Relaxed surfaces of NbRhGe (Pnma)

Miller indices refer to the conventional cell with roughly a = 6.5 Å, b = 3.8 Å, c = 7.4 Å. A slab's termination, or an adsorbate's site, needn't be the most stable one. Unless it was free, the lattice is the bulk crystal's, which may come from another functional.

A (210) slab (20 Ge, 20 Nb and 20 Rh atoms), relaxed in r2SCAN:
60
Lattice="7.4342 0 0 0 10.039 0 0 0 26.0199" pbc="T T F"
Ge 0.868 0.284 7.313
Ge 2.849 5.304 7.313
Nb 2.305 2.739 7.83
Nb 1.412 7.758 7.83
Rh 0.52 4.883 8.086
Rh 3.197 9.903 8.086
Rh 7.059 2.24 8.232
Rh 4.092 7.26 8.232
Ge 4.696 1.774 8.41
Ge 6.455 6.794 8.41
Nb 5.084 4.424 8.617
Nb 6.067 9.444 8.617
Nb 1.357 0.559 10.02
Ge 0.871 3.255 10.014
Nb 2.36 5.579 10.02
Ge 2.846 8.274 10.014
Rh 3.259 2.732 10.388
Rh 0.458 7.752 10.388
Rh 4.222 0.158 10.616
Rh 6.929 5.178 10.616
Nb 6.018 2.276 10.974
Nb 5.134 7.295 10.974
Ge 4.597 4.631 11.205
Ge 6.555 9.651 11.205
Ge 2.783 1.212 12.341
Ge 0.934 6.232 12.341
Nb 1.315 3.587 12.579
Nb 2.402 8.607 12.579
Rh 0.449 0.715 12.913
Rh 3.268 5.734 12.913
Rh 4.167 3.069 13.107
Rh 6.985 8.088 13.107
Nb 5.032 0.196 13.441
Nb 6.119 5.215 13.441
Ge 6.501 2.571 13.679
Ge 4.651 7.59 13.679
Ge 2.837 4.171 14.815
Ge 0.88 9.191 14.815
Nb 2.301 1.508 15.046
Nb 1.417 6.527 15.046
Rh 0.505 3.625 15.404
Rh 3.212 8.644 15.404
Rh 6.976 1.051 15.632
Rh 4.175 6.07 15.632
Ge 4.588 0.529 16.005
Nb 5.074 3.224 16
Ge 6.563 5.548 16.005
Nb 6.077 8.243 16
Nb 2.35 4.378 17.402
Nb 1.367 9.398 17.402
Ge 0.979 2.009 17.61
Ge 2.738 7.029 17.61
Rh 3.342 1.543 17.787
Rh 0.375 6.562 17.787
Rh 6.914 3.919 17.934
Rh 4.237 8.939 17.934
Nb 6.022 1.045 18.19
Nb 5.129 6.064 18.19
Ge 4.585 3.499 18.707
Ge 6.566 8.518 18.707

A (112) slab (20 Ge, 20 Nb and 20 Rh atoms), relaxed in r2SCAN:
60
Lattice="7.5231 0 0 -3.6076 9.9423 0 0 0 25.9812" pbc="T T F"
Ge -0.911 4.62 7.312
Ge 2.205 2.139 7.395
Rh 0.538 6.611 7.688
Nb 4.158 3.941 8.023
Rh 4.438 1.176 8.124
Rh -2.279 9.927 8.076
Ge -0.063 8.856 8.215
Nb 2.646 8.943 8.194
Ge 2.952 6.283 8.312
Nb -0.496 2.187 8.439
Rh 1.433 4.193 8.509
Nb -2.011 6.864 8.518
Rh -1.124 4.526 9.858
Ge 0.127 0.061 10.136
Ge 4.885 2.559 10.084
Nb 2.287 1.766 10.187
Nb 0.838 6.76 10.183
Rh -1.295 8.819 10.441
Rh 3.577 7.599 10.468
Nb 1.403 9.723 10.614
Nb 3.561 4.834 10.722
Ge 1.028 4.061 10.97
Rh -0.489 2.131 11.214
Ge -1.743 6.519 11.175
Ge 2.9 0.338 12.37
Rh 4.395 2.297 12.387
Ge 2.084 7.789 12.426
Nb -1.164 4.442 12.766
Nb -3.315 9.526 12.761
Rh 1.636 5.451 12.919
Rh 4.237 6.683 13.062
Nb 1.665 2.608 13.22
Nb -0.486 7.692 13.215
Ge 6.581 1.854 13.612
Ge 3.789 4.345 13.555
Rh 1.478 9.837 13.594
Rh 2.447 0.061 14.767
Ge 0.093 5.615 14.806
Ge -2.678 8.073 15.012
Nb 2.312 7.3 15.26
Nb 4.47 2.411 15.367
Rh -0.355 3.315 15.54
Rh 2.296 4.535 15.513
Nb 7.194 0.426 15.794
Ge 1.831 2.131 15.845
Nb 5.036 5.374 15.798
Ge 0.989 9.575 15.897
Rh -0.526 7.608 16.123
Nb 2.454 0.005 17.542
Nb 0.362 5.27 17.463
Rh 4.44 7.941 17.472
Ge 2.922 5.851 17.67
Nb 3.227 3.191 17.788
Ge 5.937 3.278 17.766
Rh 5.042 1.016 17.858
Rh 0.629 2.207 17.906
Nb 1.715 8.193 17.958
Rh 5.336 5.523 18.294
Ge 7.276 0.052 18.586
Ge -0.739 7.514 18.669

A (101) slab (12 Ge, 12 Nb and 12 Rh atoms), relaxed in r2SCAN:
36
Lattice="3.8378 0 0 0 9.8558 0 0 0 28.0842" pbc="T T F"
Ge 0.959 7.36 7.234
Nb 2.878 9.338 7.767
Nb 0.959 4.691 7.98
Ge 0.959 1.267 8.203
Rh 2.878 2.743 8.237
Rh 2.878 6.82 8.754
Rh 0.959 8.723 9.514
Ge 2.878 4.584 9.84
Rh 0.959 3.057 10.191
Nb 2.878 0.93 10.491
Nb 0.959 6.083 10.88
Ge 2.878 8.085 10.939
Ge 0.959 1.762 12.254
Nb 2.878 3.788 12.383
Nb 0.959 8.968 12.606
Rh 2.878 6.805 13.041
Ge 0.959 5.342 13.477
Rh 2.878 1.174 13.642
Rh 0.959 3.075 14.442
Ge 2.878 8.762 14.607
Rh 0.959 7.299 15.043
Nb 2.878 5.136 15.479
Nb 0.959 0.461 15.701
Ge 2.878 2.486 15.83
Ge 0.959 6.019 17.146
Nb 2.878 8.021 17.204
Nb 0.959 3.318 17.593
Rh 2.878 1.191 17.893
Ge 0.959 9.52 18.244
Rh 2.878 5.381 18.57
Rh 0.959 7.284 19.331
Rh 0.959 1.505 19.847
Ge 2.878 2.981 19.881
Nb 2.878 9.413 20.104
Nb 0.959 4.766 20.318
Ge 2.878 6.744 20.85

A (012) slab (16 Ge, 16 Nb and 16 Rh atoms), relaxed in r2SCAN:
48
Lattice="6.4706 0 0 0 10.6856 0 0 0 24.7981" pbc="T T F"
Ge 1.729 3.984 7.579
Ge 4.833 6.661 7.606
Rh 2.376 6.381 7.716
Nb 3.421 9.069 7.94
Rh 4.221 4.319 8.124
Nb 3.048 1.754 8.309
Rh 1.148 10.612 8.641
Ge 5.14 0.226 8.822
Nb 6.319 2.627 8.871
Ge 1.272 8.15 8.926
Nb 0.205 5.615 9.273
Rh 5.427 8.448 9.337
Rh 2.307 3.726 10.076
Nb 3.364 6.509 10.086
Ge 4.721 4.064 10.446
Ge 1.638 1.404 10.518
Nb 3.05 9.624 10.583
Rh 4.147 1.649 10.73
Rh 0.935 7.764 11.329
Nb 6.238 10.446 11.405
Ge 1.527 5.412 11.713
Ge 4.931 8.078 11.744
Nb 0.139 3.033 11.982
Rh 5.509 5.746 11.998
Rh 2.274 0.975 12.8
Nb 3.374 3.688 12.816
Ge 4.763 1.309 13.085
Ge 1.696 9.329 13.054
Nb 3.003 6.961 13.393
Rh 4.17 9.643 13.469
Rh 0.911 5.072 14.068
Nb 6.286 7.783 14.215
Ge 4.874 5.317 14.28
Ge 1.485 2.657 14.352
Nb 0.129 0.212 14.712
Rh 5.542 2.995 14.722
Nb 3.44 1.106 15.525
Rh 2.192 8.959 15.461
Nb 3.084 4.094 15.927
Ge 4.508 9.257 15.872
Ge 1.904 6.495 15.976
Rh 4.384 6.794 16.157
Nb 6.283 4.967 16.489
Rh 0.986 2.403 16.674
Nb 0.186 8.338 16.858
Rh 5.611 0.34 17.082
Ge 1.597 0.06 17.192
Ge 4.965 2.737 17.22
